Relaxed surfaces of FePPd2Zn (P4/nmm)

Miller indices refer to the conventional cell with roughly a = 3.9 Å, c = 8.7 Å. A slab's termination, or an adsorbate's site, needn't be the most stable one. Unless it was free, the lattice is the bulk crystal's, which may come from another functional.

A (001) slab (4 Fe, 4 P, 8 Pd and 4 Zn atoms), relaxed in r2SCAN with the first 8 atoms held:
20
Lattice="3.9298 0 0 0 3.9298 0 0 0 30.8728" pbc="T T F"
Zn 0.982 0.982 12.821
Zn 2.947 2.947 12.897
Pd 2.947 0.982 14.65
Pd 0.982 2.947 14.65
P 0.982 0.982 16.223
Fe 2.947 0.982 17.401
Fe 0.982 2.947 17.401
P 2.947 2.947 18.579
P 0.982 0.982 7.171
Fe 2.947 0.982 8.314
Fe 0.982 2.947 8.315
P 2.947 2.947 9.489
Pd 2.947 0.982 11.075
Pd 0.982 2.947 11.075
Pd 2.947 0.982 20.137
Pd 0.982 2.947 20.137
Zn 0.982 0.982 21.946
Zn 2.947 2.947 21.985
Pd 2.947 0.982 23.621
Pd 0.982 2.947 23.62

A (112) slab (10 Fe, 10 P, 20 Pd and 10 Zn atoms), relaxed in r2SCAN:
50
Lattice="5.5575 0 0 0 10.6482 0 0 0 26.1314" pbc="T T F"
P 5.525 7.365 7.83
Zn 2.802 3.241 8.129
Zn 5.529 3.264 8.181
Pd 1.378 5.475 8.179
Pd 4.153 5.466 8.154
Fe 0.165 9.573 8.543
Pd 4.152 1.055 8.594
Pd 1.401 1.189 8.625
P 2.746 9.688 8.96
Fe 4.119 7.846 9.53
Fe 1.408 7.819 9.562
P 2.8 6.042 10.062
Pd 1.378 3.924 10.43
Pd 4.159 3.954 10.452
Zn 5.54 1.701 10.661
Zn 2.789 1.754 10.735
Pd 1.379 10.144 10.966
Pd 4.183 10.122 10.95
P 5.542 8.021 11.37
Fe 1.406 6.29 11.877
Fe 4.155 6.299 11.884
P 0.006 4.573 12.438
Pd 1.391 2.496 12.802
Pd 4.177 2.493 12.802
Zn 2.782 0.214 13.039
Zn 5.554 0.286 13.095
Pd 1.387 8.652 13.332
Pd 4.159 8.655 13.332
P 2.773 6.575 13.696
Fe 4.181 4.849 14.25
Fe 1.372 4.858 14.257
P 2.793 3.127 14.763
Pd 1.399 1.004 15.167
Pd 4.152 1.026 15.183
Zn 5.547 9.394 15.398
Zn 2.796 9.447 15.473
Pd 1.401 7.224 15.703
Pd 4.177 7.194 15.682
P 5.536 5.105 16.071
Fe 1.37 3.329 16.572
Fe 4.217 3.302 16.603
P 0.032 1.46 17.174
Pd 1.377 9.959 17.509
Pd 4.184 10.093 17.539
Fe 2.613 1.575 17.589
Pd 1.4 5.673 17.955
Pd 4.182 5.682 17.98
Zn 2.807 7.884 17.953
Zn 5.533 7.907 18.005
P 2.811 3.783 18.304

A (113) slab (12 Fe, 12 P, 24 Pd and 12 Zn atoms), relaxed in r2SCAN:
60
Lattice="5.5575 0 0 2.7788 12.3285 0 0 0 26.5633" pbc="T T F"
Zn 2.768 4.625 7.264
Pd 4.209 6.682 7.443
Pd 6.955 6.721 7.473
P 2.836 8.566 7.485
Fe 2.617 10.547 8.626
Pd 1.403 0.276 9.018
Zn 2.734 2.5 8.95
Zn 5.579 2.495 9.048
Pd 4.144 0.404 9.078
P 5.591 10.572 9.052
Fe 6.932 8.645 9.295
Fe 4.231 8.67 9.264
Pd 1.358 4.685 9.373
Pd 4.171 4.667 9.368
P 5.541 6.752 9.407
P 2.807 8.507 11.095
Pd 4.148 10.644 11.08
Pd 6.953 10.665 11.108
Zn 2.758 0.609 11.246
Zn 5.572 0.558 11.168
Fe 4.179 6.703 11.258
Fe 6.939 6.715 11.267
Pd 1.397 2.825 11.414
Pd 4.178 2.788 11.375
P 2.773 4.898 11.423
P 5.558 6.614 13.096
Pd 4.185 8.724 13.142
Pd 6.957 8.729 13.147
Zn 5.549 10.948 13.247
Fe 1.404 4.827 13.296
Fe 4.153 4.801 13.269
Zn 2.786 11.008 13.319
Pd 1.372 0.904 13.424
Pd 4.157 0.898 13.419
P 5.557 3.014 13.469
P 2.784 4.729 15.142
Pd 4.16 6.802 15.152
Pd 6.937 6.839 15.19
Fe 1.377 2.925 15.308
Fe 4.175 2.913 15.299
Zn 2.799 9.019 15.32
Zn 5.542 9.07 15.398
P 2.75 1.121 15.471
Pd 4.188 11.312 15.486
Pd 6.941 11.292 15.458
P 5.573 2.876 17.158
Pd 4.199 4.943 17.192
Pd 1.386 4.961 17.197
Fe 1.326 0.958 17.302
Fe 4.183 0.983 17.271
Zn 5.535 7.133 17.517
Pd 6.971 9.225 17.488
Pd 4.154 9.352 17.548
P 2.744 11.384 17.514
Zn 2.823 7.128 17.616
Fe 5.719 11.41 17.941
P 2.721 1.063 19.081
Pd 1.348 2.947 19.123
Pd 4.16 2.907 19.092
Zn 2.789 5.003 19.302

A (102) slab (8 Fe, 8 P, 16 Pd and 8 Zn atoms, net moment 0.4 μB), relaxed in r2SCAN:
40
Lattice="3.9298 0 0 0 12.0113 0 0 0 25.3091" pbc="T T F"
Pd 0.982 2.892 7.302
Zn 0.982 0.32 7.521
Fe 2.947 6.18 7.837
Pd 0.982 9.726 7.863
P 2.947 3.925 8.131
P 0.982 7.215 8.291
Pd 2.947 1.534 8.661
Zn 2.947 10.962 8.839
Fe 0.982 4.953 8.963
Pd 2.947 8.379 9.25
Pd 0.982 0.298 10.165
Fe 2.947 3.688 10.423
Zn 0.982 9.714 10.459
Pd 0.982 7.043 10.74
P 2.947 1.502 11.134
P 0.982 4.555 11.219
Pd 2.947 11.024 11.586
Fe 0.982 2.382 11.926
Zn 2.947 8.366 11.866
Pd 2.947 5.753 12.225
Pd 0.982 9.74 13.072
Fe 2.947 1.104 13.418
Zn 0.982 7.133 13.405
Pd 0.982 4.468 13.736
P 2.947 10.922 14.088
P 0.982 1.978 14.215
Pd 2.947 8.428 14.54
Zn 2.947 5.764 14.826
Fe 0.982 11.782 14.899
Pd 2.947 3.19 15.196
Pd 0.982 7.054 16.003
Fe 2.947 10.494 16.339
Zn 0.982 4.483 16.499
Pd 0.982 1.9 16.676
P 2.947 8.231 16.993
P 0.982 11.502 17.19
Pd 2.947 5.723 17.42
Fe 0.982 9.247 17.467
Zn 2.947 3.094 17.828
Pd 2.947 0.527 18.027
